Relaxed structures from a DFT study of Cl at the coincidence interface of Ir(111) with Ta-terminated WC-type TaN(0001)

They can include metastable forms and reference structures, such as a clean host or a free molecule. Learned potentials proposed many of the starting structures, and made any amorphous part.

A periodic cell (ClIr95N39Ta52), relaxed in r2SCAN with the first 42 atoms held:
187
Lattice="10.8748 0 0 -5.4374 9.4178 0 -5.4374 3.1393 24.319" pbc="T T T"
N 0.795 2.905 20.418
N 3.692 3.577 20.423
N -1.303 5.081 20.423
N 1.629 5.771 20.401
N -6.347 6.482 20.418
N -0.437 7.926 20.418
N 2.497 8.655 20.423
N -4.267 4.31 20.462
N -3.405 7.219 20.454
N -5.475 9.406 20.454
N -2.546 10.105 20.454
N 0.405 10.814 20.462
N -7.564 11.607 20.462
Ta 5.283 3.018 21.908
Ta -2.583 3.983 21.908
Ta 0.355 4.648 21.879
Ta 3.238 5.229 21.879
Ta -4.751 5.972 21.906
Ta -1.693 6.804 21.905
Ta 1.294 7.435 21.879
Ta -6.691 8.131 21.905
Ta -3.809 8.91 21.89
Ta -0.793 9.563 21.906
Ta -8.689 10.312 21.908
Ta -5.882 11.196 21.906
Ta -3.043 11.796 21.905
Ir 1.629 5.771 24.042
Ir 0.355 3.316 24.122
Ir 3.125 3.526 24.098
Ir -1.063 5.597 24.098
Ir -6.483 5.896 24.122
Ir -5.123 8.137 24.125
Ir 0.139 8.101 24.122
Ir -8.05 8.189 24.098
Ir -2.482 8.158 24.125
Ir -3.821 10.435 24.125
Ir -3.694 5.772 24.177
Ir -6.584 10.38 24.177
Ir -1.148 10.579 24.177
Ir -2.432 3.304 24.312
Ir -5.079 3.487 24.312
Ir -9.352 10.521 24.312
Ir 3.034 1.807 2.131
Ir 5.741 1.823 2.092
Ir 0.295 1.9 2.136
Ir 8.441 1.877 2.094
Ir -1.107 4.216 2.1
Ir 1.658 4.2 2.087
Ir 4.354 4.166 2.103
Ir 7.046 4.187 2.094
Ir -2.496 6.539 2.129
Ir 0.264 6.534 2.089
Ir 5.661 6.54 2.136
Ir 2.986 6.57 2.09
Ir -1.044 8.869 2.135
Ir 1.666 8.925 2.098
Ir 4.371 8.962 2.128
Ir -3.801 8.907 2.199
Ir 4.376 1.044 4.322
Ir -1.074 1.074 4.322
Ir 7.091 1.054 4.309
Ir -2.439 3.427 4.306
Ir 0.286 3.433 4.327
Ir 3.004 3.411 4.329
Ir 5.711 3.403 4.308
Ir -3.816 5.76 4.329
Ir -1.075 5.773 4.319
Ir 1.643 5.773 4.323
Ir 4.341 5.757 4.32
Ir 0.3 8.112 4.318
Ir 3.003 8.118 4.317
Ir 1.647 1.068 4.354
Ir -5.166 8.116 4.355
Ir -2.427 8.114 4.354
Ir -1.066 2.624 6.512
Ir 1.632 2.645 6.542
Ir 4.348 2.648 6.534
Ir 7.092 2.628 6.506
Ir -2.405 4.988 6.527
Ir 5.734 4.981 6.539
Ir -3.782 7.335 6.545
Ir -5.162 9.684 6.543
Ir -2.432 9.702 6.547
Ir 0.286 9.697 6.533
Ir 2.996 9.664 6.525
Ir 0.298 4.984 6.553
Ir 3.002 4.987 6.563
Ir -1.05 7.342 6.55
Ir 1.643 7.323 6.559
Ir 4.357 7.314 6.553
Ir 8.457 1.797 8.688
Ir 2.982 1.86 8.731
Ir 5.702 1.878 8.663
Ir -1.037 4.169 8.729
Ir 7.154 4.182 8.716
Ir -2.404 6.575 8.729
Ir -3.788 8.904 8.736
Ir 1.617 8.908 8.741
Ir 0.276 1.805 8.763
Ir 1.662 4.195 8.796
Ir 4.378 4.242 8.762
Ir 0.281 6.542 8.792
Ir 2.996 6.576 8.801
Ir 5.773 6.551 8.763
Ir -1.067 8.947 8.78
Ir 4.351 8.881 8.752
Ir -2.344 3.297 10.874
Ir 5.795 3.613 10.962
Ir -3.638 5.771 10.999
Ir 4.365 5.861 11.04
Ir -2.463 8.177 11.035
Ir -6.552 10.376 10.966
Ir -3.819 10.452 11.036
Ir -1.157 10.552 11.026
Ir 0.379 3.325 11.09
Ir 3.097 3.524 11.095
Ir -1.029 5.565 11.109
Ir 0.119 7.967 11.091
Ir -5.133 8.094 11.062
Ir 2.842 8.164 11.066
Ir 1.635 5.767 11.189
Cl 1.154 10.822 11.246
Ta -0.473 1.766 13.288
Ta 2.358 2.378 13.295
Ta 5.227 3.03 13.334
Ta -2.606 3.989 13.284
Ta 0.338 4.652 13.332
Ta 3.233 5.231 13.326
Ta -4.775 5.946 13.271
Ta -1.707 6.811 13.289
Ta 1.302 7.46 13.314
Ta -6.693 8.162 13.281
Ta -3.811 8.903 13.285
Ta -0.874 9.547 13.323
Ta 2.243 10.326 13.266
N -2.137 2.176 14.74
N -4.29 4.312 14.744
N -3.419 7.218 14.731
N -5.48 9.41 14.738
N -2.567 10.104 14.746
N 0.36 10.818 14.746
N 0.778 2.905 14.784
N 3.675 3.584 14.787
N -1.321 5.074 14.774
N 1.618 5.779 14.798
N 4.522 6.49 14.772
N -0.448 7.923 14.786
N 2.492 8.684 14.761
Ta 2.452 2.385 16.171
Ta 5.377 3.103 16.173
Ta -2.578 3.846 16.16
Ta 0.357 4.572 16.18
Ta 3.287 5.288 16.179
Ta -4.668 6.011 16.158
Ta -1.736 6.737 16.164
Ta 1.209 7.467 16.175
Ta -6.739 8.196 16.161
Ta -3.821 8.91 16.156
Ta -0.882 9.625 16.171
Ta 2.043 10.368 16.151
Ta -5.907 11.098 16.164
N 0.784 2.874 17.6
N 3.713 3.585 17.603
N -4.242 4.319 17.6
N -1.323 5.051 17.599
N 1.621 5.774 17.599
N -6.324 6.5 17.596
N -3.407 7.219 17.595
N -0.47 7.943 17.6
N 2.469 8.683 17.594
N -5.486 9.402 17.596
N -2.558 10.111 17.6
N 0.376 10.836 17.6
N -7.583 11.576 17.596
Ta 5.387 3.103 19.04
Ta -2.568 3.847 19.037
Ta 0.365 4.571 19.022
Ta 3.294 5.282 19.022
Ta -4.662 6.009 19.032
Ta -1.73 6.739 19.03
Ta 1.215 7.463 19.021
Ta -6.734 8.193 19.029
Ta -3.813 8.911 19.033
Ta -0.875 9.626 19.035
Ta -8.82 10.364 19.036
Ta -5.903 11.097 19.033
Ta -2.975 11.801 19.033

A periodic cell (ClIr95N39Ta52), relaxed in r2SCAN with the first 42 atoms held:
187
Lattice="10.8748 0 0 -5.4374 9.4178 0 -5.4374 3.1393 24.319" pbc="T T T"
N 0.795 2.905 20.418
N 3.692 3.577 20.423
N -1.303 5.081 20.423
N 1.629 5.771 20.401
N -6.347 6.482 20.418
N -0.437 7.926 20.418
N 2.497 8.655 20.423
N -4.267 4.31 20.462
N -3.405 7.219 20.454
N -5.475 9.406 20.454
N -2.546 10.105 20.454
N 0.405 10.814 20.462
N -7.564 11.607 20.462
Ta 5.283 3.018 21.908
Ta -2.583 3.983 21.908
Ta 0.355 4.648 21.879
Ta 3.238 5.229 21.879
Ta -4.751 5.972 21.906
Ta -1.693 6.804 21.905
Ta 1.294 7.435 21.879
Ta -6.691 8.131 21.905
Ta -3.809 8.91 21.89
Ta -0.793 9.563 21.906
Ta -8.689 10.312 21.908
Ta -5.882 11.196 21.906
Ta -3.043 11.796 21.905
Ir 1.629 5.771 24.042
Ir 0.355 3.316 24.122
Ir 3.125 3.526 24.098
Ir -1.063 5.597 24.098
Ir -6.483 5.896 24.122
Ir -5.123 8.137 24.125
Ir 0.139 8.101 24.122
Ir -8.05 8.189 24.098
Ir -2.482 8.158 24.125
Ir -3.821 10.435 24.125
Ir -3.694 5.772 24.177
Ir -6.584 10.38 24.177
Ir -1.148 10.579 24.177
Ir -2.432 3.304 24.312
Ir -5.079 3.487 24.312
Ir -9.352 10.521 24.312
Ir 3.044 1.805 2.125
Ir 5.749 1.825 2.089
Ir 0.304 1.9 2.133
Ir 8.451 1.88 2.093
Ir -1.097 4.216 2.099
Ir 1.668 4.199 2.083
Ir 4.364 4.165 2.098
Ir 7.055 4.189 2.097
Ir -2.488 6.54 2.13
Ir 0.271 6.533 2.087
Ir 5.669 6.539 2.135
Ir 2.995 6.571 2.085
Ir -1.037 8.869 2.131
Ir 1.675 8.927 2.093
Ir 4.381 8.961 2.126
Ir -3.793 8.907 2.198
Ir 4.389 1.048 4.325
Ir -1.055 1.078 4.319
Ir 1.659 1.072 4.349
Ir 7.106 1.056 4.296
Ir -2.426 3.427 4.309
Ir 0.307 3.435 4.319
Ir 3.011 3.412 4.316
Ir 5.721 3.408 4.307
Ir -3.806 5.762 4.327
Ir -1.061 5.777 4.327
Ir 1.659 5.767 4.303
Ir 4.35 5.757 4.322
Ir -2.415 8.118 4.348
Ir 0.316 8.113 4.311
Ir 3.017 8.117 4.313
Ir -5.154 8.117 4.354
Ir -1.046 2.625 6.511
Ir 4.362 2.647 6.532
Ir 7.112 2.638 6.488
Ir -2.391 4.988 6.522
Ir 0.321 4.98 6.543
Ir 5.745 4.981 6.54
Ir -3.766 7.336 6.54
Ir -1.036 7.335 6.53
Ir 1.663 7.321 6.543
Ir 4.376 7.313 6.548
Ir -5.139 9.685 6.544
Ir -2.415 9.705 6.544
Ir 0.3 9.696 6.512
Ir 3.02 9.665 6.514
Ir 1.653 2.64 6.552
Ir 3.022 4.981 6.571
Ir 5.75 1.874 8.634
Ir 8.476 1.809 8.668
Ir -3.71 4.21 8.714
Ir -1.012 4.172 8.729
Ir -2.375 6.583 8.721
Ir 1.612 8.888 8.713
Ir 4.393 8.871 8.735
Ir 0.305 1.805 8.766
Ir 3.033 1.845 8.763
Ir 1.688 4.182 8.797
Ir 4.417 4.203 8.8
Ir 0.307 6.534 8.772
Ir -5.087 6.558 8.758
Ir 3.026 6.562 8.784
Ir -3.745 8.923 8.76
Ir -1.066 8.926 8.752
Ir 1.633 10.504 10.789
Ir -2.332 3.328 10.87
Ir -3.615 5.806 10.97
Ir 0.232 8.032 11.013
Ir -2.403 8.175 11.028
Ir -6.582 10.391 10.981
Ir -3.81 10.464 11.032
Ir 0.406 3.345 11.102
Ir 3.087 3.556 11.085
Ir 5.883 3.691 11.061
Ir -0.995 5.64 11.067
Ir 4.372 5.903 11.058
Ir -5.086 8.109 11.071
Ir 2.871 8.162 11.082
Ir 1.666 5.771 11.203
Cl -0.576 10.852 11.411
Ta -0.503 1.77 13.292
Ta 2.323 2.397 13.301
Ta -2.628 3.956 13.282
Ta 0.315 4.664 13.332
Ta 3.233 5.229 13.337
Ta -4.777 5.931 13.265
Ta -1.729 6.807 13.284
Ta 1.28 7.447 13.322
Ta 4.182 8.141 13.29
Ta -3.784 8.932 13.275
Ta -0.922 9.538 13.318
Ta 2.173 10.309 13.276
Ta 5.237 3.038 13.383
N -2.156 2.183 14.743
N -4.313 4.304 14.749
N -3.433 7.217 14.726
N -5.496 9.413 14.735
N 0.757 2.911 14.788
N 3.657 3.588 14.808
N -1.339 5.076 14.773
N 1.604 5.778 14.799
N 4.517 6.487 14.775
N -0.47 7.941 14.769
N 2.473 8.661 14.772
N -2.592 10.105 14.771
N 0.363 10.815 14.758
Ta 2.439 2.386 16.178
Ta 5.364 3.101 16.191
Ta -2.588 3.845 16.162
Ta 0.344 4.575 16.181
Ta 3.277 5.288 16.186
Ta -4.678 6.011 16.159
Ta -1.751 6.737 16.162
Ta 1.195 7.466 16.175
Ta -6.751 8.194 16.163
Ta -3.835 8.909 16.157
Ta -0.897 9.63 16.171
Ta 2.033 10.363 16.159
Ta -5.921 11.097 16.166
N 0.775 2.874 17.603
N 3.704 3.586 17.611
N -4.249 4.32 17.605
N -1.332 5.052 17.598
N 1.612 5.775 17.601
N -6.33 6.499 17.599
N -3.414 7.218 17.595
N -0.481 7.944 17.599
N 2.46 8.68 17.598
N -5.494 9.402 17.598
N -2.567 10.111 17.604
N 0.367 10.833 17.606
N -7.591 11.576 17.6
Ta 5.383 3.103 19.045
Ta -2.573 3.847 19.039
Ta 0.36 4.571 19.023
Ta 3.29 5.283 19.025
Ta -4.665 6.009 19.033
Ta -1.734 6.739 19.03
Ta 1.21 7.463 19.022
Ta -6.738 8.192 19.03
Ta -3.817 8.91 19.034
Ta -0.88 9.625 19.037
Ta 2.05 10.363 19.039
Ta -5.907 11.097 19.034
Ta -2.98 11.801 19.036

A periodic cell (ClIr95N39Ta52), relaxed in r2SCAN with the first 42 atoms held:
187
Lattice="10.8748 0 0 -5.4374 9.4178 0 -5.4374 3.1393 24.319" pbc="T T T"
N 0.795 2.905 20.418
N 3.692 3.577 20.423
N -1.303 5.081 20.423
N 1.629 5.771 20.401
N -6.347 6.482 20.418
N -0.437 7.926 20.418
N 2.497 8.655 20.423
N -4.267 4.31 20.462
N -3.405 7.219 20.454
N -5.475 9.406 20.454
N -2.546 10.105 20.454
N 0.405 10.814 20.462
N -7.564 11.607 20.462
Ta 5.283 3.018 21.908
Ta -2.583 3.983 21.908
Ta 0.355 4.648 21.879
Ta 3.238 5.229 21.879
Ta -4.751 5.972 21.906
Ta -1.693 6.804 21.905
Ta 1.294 7.435 21.879
Ta -6.691 8.131 21.905
Ta -3.809 8.91 21.89
Ta -0.793 9.563 21.906
Ta -8.689 10.312 21.908
Ta -5.882 11.196 21.906
Ta -3.043 11.796 21.905
Ir 1.629 5.771 24.042
Ir 0.355 3.316 24.122
Ir 3.125 3.526 24.098
Ir -1.063 5.597 24.098
Ir -6.483 5.896 24.122
Ir -5.123 8.137 24.125
Ir 0.139 8.101 24.122
Ir -8.05 8.189 24.098
Ir -2.482 8.158 24.125
Ir -3.821 10.435 24.125
Ir -3.694 5.772 24.177
Ir -6.584 10.38 24.177
Ir -1.148 10.579 24.177
Ir -2.432 3.304 24.312
Ir -5.079 3.487 24.312
Ir -9.352 10.521 24.312
Ir 3.025 1.817 2.128
Ir 5.728 1.838 2.093
Ir 0.282 1.911 2.131
Ir 8.425 1.891 2.092
Ir -1.123 4.229 2.096
Ir 1.648 4.21 2.086
Ir 4.342 4.177 2.095
Ir 7.031 4.2 2.091
Ir -2.506 6.555 2.128
Ir 0.255 6.55 2.087
Ir 2.974 6.586 2.084
Ir 5.649 6.554 2.132
Ir -1.054 8.883 2.136
Ir 1.652 8.94 2.098
Ir 4.359 8.975 2.126
Ir -3.812 8.921 2.198
Ir -1.09 1.1 4.321
Ir 1.622 1.093 4.347
Ir 4.353 1.068 4.329
Ir 7.075 1.076 4.309
Ir 2.974 3.439 4.32
Ir 5.69 3.437 4.307
Ir -2.456 3.45 4.303
Ir 0.267 3.46 4.317
Ir -3.835 5.786 4.321
Ir -1.093 5.793 4.32
Ir 1.622 5.789 4.304
Ir 4.317 5.781 4.31
Ir -5.187 8.137 4.349
Ir -2.446 8.134 4.349
Ir 0.283 8.127 4.319
Ir 2.984 8.137 4.314
Ir -1.1 2.652 6.52
Ir 1.607 2.669 6.548
Ir 4.323 2.68 6.514
Ir 7.051 2.664 6.495
Ir -2.435 5.018 6.521
Ir 5.702 5.014 6.521
Ir 4.332 7.347 6.548
Ir -3.805 7.364 6.541
Ir -5.183 9.709 6.535
Ir -2.447 9.737 6.527
Ir 0.257 9.728 6.517
Ir 2.96 9.704 6.504
Ir 0.272 5.015 6.56
Ir 2.973 5.022 6.56
Ir -1.077 7.371 6.552
Ir 1.618 7.358 6.562
Ir 8.391 1.84 8.671
Ir 2.961 1.89 8.725
Ir 5.659 1.921 8.697
Ir -1.068 4.196 8.739
Ir 4.351 4.281 8.748
Ir 7.097 4.254 8.697
Ir -2.454 6.612 8.747
Ir -3.808 8.937 8.721
Ir 1.579 8.938 8.745
Ir 4.32 8.918 8.694
Ir 0.247 1.818 8.762
Ir 1.633 4.226 8.793
Ir 0.255 6.574 8.788
Ir 2.989 6.61 8.807
Ir 5.732 6.596 8.755
Ir -1.124 8.973 8.762
Ir -2.433 3.355 10.868
Ir 5.75 3.558 10.884
Ir -6.712 10.429 10.945
Ir 1.507 10.544 10.879
Ir 0.291 3.383 11.037
Ir -3.68 5.754 11.02
Ir -2.428 8.145 11.01
Ir -3.736 10.571 10.999
Ir -1.113 10.634 11.01
Ir 3.075 3.568 11.099
Ir -1.056 5.666 11.065
Ir 4.361 5.94 11.083
Ir 0.134 8.127 11.099
Ir 2.709 8.182 11.119
Ir 1.621 5.792 11.187
Cl -5.259 8.636 11.476
Ta -0.457 1.78 13.274
Ta 2.409 2.354 13.303
Ta 5.303 2.988 13.29
Ta -2.574 3.935 13.297
Ta 0.345 4.635 13.324
Ta 3.242 5.208 13.33
Ta -4.736 5.915 13.295
Ta -1.704 6.798 13.297
Ta 1.292 7.423 13.336
Ta 4.169 8.07 13.317
Ta -3.741 8.882 13.315
Ta -0.796 9.564 13.295
Ta 2.185 10.293 13.289
N -2.115 2.165 14.74
N -5.465 9.382 14.74
N -2.541 10.08 14.74
N 0.406 10.791 14.749
N 0.793 2.886 14.773
N 3.704 3.554 14.777
N -4.256 4.29 14.751
N -1.303 5.062 14.778
N 1.631 5.751 14.802
N 4.532 6.45 14.788
N -3.39 7.196 14.759
N -0.434 7.913 14.787
N 2.508 8.625 14.773
Ta 2.47 2.367 16.169
Ta 5.397 3.085 16.166
Ta -2.559 3.83 16.166
Ta 0.374 4.555 16.179
Ta 3.302 5.263 16.183
Ta -4.652 5.992 16.171
Ta -1.72 6.723 16.172
Ta 1.222 7.446 16.184
Ta -6.723 8.172 16.171
Ta -3.807 8.892 16.164
Ta -0.864 9.61 16.17
Ta 2.066 10.346 16.163
Ta -5.892 11.078 16.159
N 0.796 2.861 17.598
N 3.727 3.571 17.601
N -4.232 4.305 17.604
N -1.311 5.039 17.602
N 1.631 5.759 17.602
N -6.315 6.484 17.603
N -3.396 7.208 17.603
N -0.461 7.933 17.602
N 2.481 8.668 17.602
N -5.476 9.39 17.598
N -2.546 10.1 17.601
N 0.388 10.825 17.601
N -7.569 11.564 17.599
Ta 5.394 3.096 19.04
Ta -2.562 3.841 19.039
Ta 0.37 4.564 19.023
Ta 3.3 5.275 19.024
Ta -4.656 6.002 19.036
Ta -1.724 6.734 19.033
Ta 1.22 7.457 19.024
Ta -6.729 8.186 19.033
Ta -3.807 8.905 19.036
Ta -0.869 9.621 19.035
Ta -8.814 10.358 19.038
Ta -5.896 11.091 19.033
Ta -2.969 11.794 19.032

A slab (ClIr96N39Ta52, net moment 1.3 μB), relaxed in r2SCAN with the first 42 atoms held:
188
Lattice="10.8748 0 0 -5.4374 9.4178 0 0 0 34.94" pbc="T T F"
N 0.794 2.904 13.614
N 3.691 3.576 13.62
N -1.304 5.081 13.62
N 1.628 5.771 13.597
N 4.528 6.481 13.614
N -0.437 7.926 13.614
N 2.497 8.654 13.62
N 2.89 0.687 13.651
N 5.841 1.395 13.658
N 8.748 2.189 13.658
N 6.608 4.309 13.658
N -3.405 7.219 13.651
N 5.399 9.405 13.651
Ta 4.644 0.145 15.103
Ta 7.623 0.894 15.105
Ta -0.446 1.777 15.103
Ta 2.394 2.377 15.102
Ta 5.282 3.017 15.105
Ta 8.292 3.983 15.105
Ta 0.354 4.648 15.075
Ta 3.237 5.228 15.075
Ta 6.123 5.971 15.103
Ta -1.693 6.804 15.102
Ta 1.293 7.435 15.075
Ta 4.184 8.131 15.102
Ta -3.809 8.91 15.086
Ir 1.628 5.771 17.238
Ir 1.616 1.017 17.322
Ir 0.355 3.316 17.318
Ir 3.124 3.526 17.295
Ir -1.064 5.597 17.295
Ir 4.391 5.895 17.318
Ir 0.139 8.101 17.318
Ir 5.751 8.137 17.322
Ir -2.483 8.158 17.322
Ir 2.824 8.189 17.295
Ir 9.727 0.962 17.374
Ir 4.289 1.16 17.374
Ir 7.18 5.771 17.374
Ir 6.96 1.103 17.509
Ir 8.442 3.304 17.509
Ir 5.795 3.487 17.509
Cl 1.629 5.77 4.732
Ta 4.563 0.214 6.512
Ta 7.483 0.939 6.51
Ta -0.464 1.672 6.512
Ta 2.481 2.346 6.509
Ta 5.391 3.115 6.51
Ta 8.322 3.838 6.51
Ta 0.315 4.505 6.492
Ta 3.38 5.266 6.492
Ta 6.223 6.007 6.512
Ta -1.763 6.745 6.509
Ta 1.189 7.54 6.492
Ta 4.168 8.221 6.509
Ta -3.81 8.909 6.507
N 1.628 5.771 7.909
N 2.88 0.704 7.973
N 5.812 1.424 7.975
N 8.738 2.15 7.975
N 0.783 2.864 7.964
N 3.731 3.592 7.964
N 6.646 4.321 7.975
N -1.31 5.038 7.964
N 4.568 6.492 7.964
N -3.386 7.22 7.973
N -0.466 7.956 7.964
N 2.463 8.681 7.964
N 5.39 9.388 7.974
Ta 0.373 4.565 9.341
Ta 3.3 5.287 9.341
Ta 1.211 7.46 9.341
Ta 4.558 0.218 9.365
Ta 7.484 0.943 9.366
Ta -0.465 1.666 9.366
Ta 2.463 2.392 9.357
Ta 5.394 3.113 9.366
Ta 8.318 3.837 9.366
Ta 6.229 6.01 9.366
Ta -1.715 6.736 9.357
Ta 4.136 8.183 9.357
Ta -3.809 8.91 9.365
N 2.885 0.697 10.799
N 5.815 1.421 10.802
N 8.738 2.153 10.802
N 0.792 2.875 10.788
N 3.719 3.592 10.789
N 6.643 4.319 10.802
N -1.304 5.048 10.789
N 1.628 5.771 10.767
N 4.554 6.494 10.788
N -3.394 7.219 10.799
N -0.462 7.942 10.788
N 2.469 8.671 10.789
N 5.393 9.395 10.799
Ta 4.565 0.209 12.233
Ta 7.494 0.944 12.238
Ta -0.461 1.677 12.233
Ta 2.465 2.385 12.226
Ta 5.39 3.104 12.238
Ta 8.313 3.846 12.238
Ta 0.371 4.57 12.21
Ta 3.297 5.282 12.21
Ta 6.218 6.008 12.233
Ta -1.723 6.738 12.227
Ta 1.217 7.46 12.21
Ta 4.142 8.188 12.227
Ta -3.809 8.91 12.235
Ir 0.256 0.257 19.609
Ir 2.976 0.299 19.609
Ir 8.369 0.262 19.647
Ir 1.656 2.651 19.619
Ir 4.362 2.688 19.647
Ir -2.409 4.945 19.648
Ir 0.295 4.965 19.613
Ir 2.992 5.02 19.614
Ir -3.785 7.34 19.609
Ir -1.088 7.307 19.62
Ir 1.596 7.329 19.614
Ir 4.316 7.356 19.619
Ir 5.65 0.263 19.651
Ir -1.049 2.59 19.651
Ir 7.066 2.631 19.712
Ir 5.721 5.042 19.651
Ir 0.288 1.833 21.84
Ir 2.994 1.85 21.842
Ir -1.069 4.182 21.846
Ir 1.644 4.199 21.836
Ir 4.355 4.228 21.846
Ir -2.448 6.549 21.842
Ir 0.261 6.543 21.836
Ir 2.982 6.569 21.836
Ir 5.71 6.578 21.839
Ir -3.809 8.91 21.831
Ir -1.111 8.9 21.84
Ir 1.602 8.902 21.846
Ir 4.342 8.912 21.843
Ir 5.695 1.848 21.861
Ir 8.431 1.835 21.861
Ir 7.074 4.211 21.861
Ir 1.631 1.061 24.075
Ir 4.344 1.056 24.072
Ir 7.065 1.058 24.069
Ir 9.792 1.061 24.072
Ir 0.275 3.416 24.067
Ir 2.989 3.416 24.066
Ir 5.704 3.419 24.069
Ir 8.43 3.416 24.068
Ir -1.091 5.769 24.066
Ir 1.628 5.77 24.057
Ir 4.345 5.776 24.068
Ir 7.062 5.776 24.071
Ir -2.451 8.124 24.076
Ir 0.266 8.121 24.067
Ir 2.987 8.127 24.066
Ir 5.707 8.127 24.075
Ir 0.272 0.277 26.282
Ir 2.988 0.275 26.281
Ir 5.706 0.274 26.278
Ir 8.427 0.277 26.277
Ir -1.087 2.631 26.278
Ir 1.632 2.632 26.279
Ir 4.347 2.63 26.276
Ir 7.066 2.632 26.276
Ir -2.45 4.986 26.276
Ir 0.271 4.985 26.276
Ir 2.988 4.987 26.276
Ir 5.705 4.988 26.278
Ir -3.81 7.341 26.282
Ir -1.091 7.337 26.279
Ir 1.628 7.339 26.276
Ir 4.346 7.343 26.279
Ir 5.707 1.845 28.449
Ir 8.427 1.847 28.448
Ir -1.089 4.199 28.448
Ir 1.632 4.2 28.448
Ir 4.35 4.201 28.448
Ir 7.067 4.201 28.448
Ir 0.269 6.553 28.448
Ir 2.988 6.557 28.448
Ir 1.628 8.91 28.448
Ir 0.272 1.848 28.451
Ir 2.991 1.845 28.452
Ir -2.451 6.554 28.451
Ir 5.706 6.556 28.451
Ir -3.808 8.91 28.454
Ir -1.089 8.908 28.451
Ir 4.348 8.912 28.452
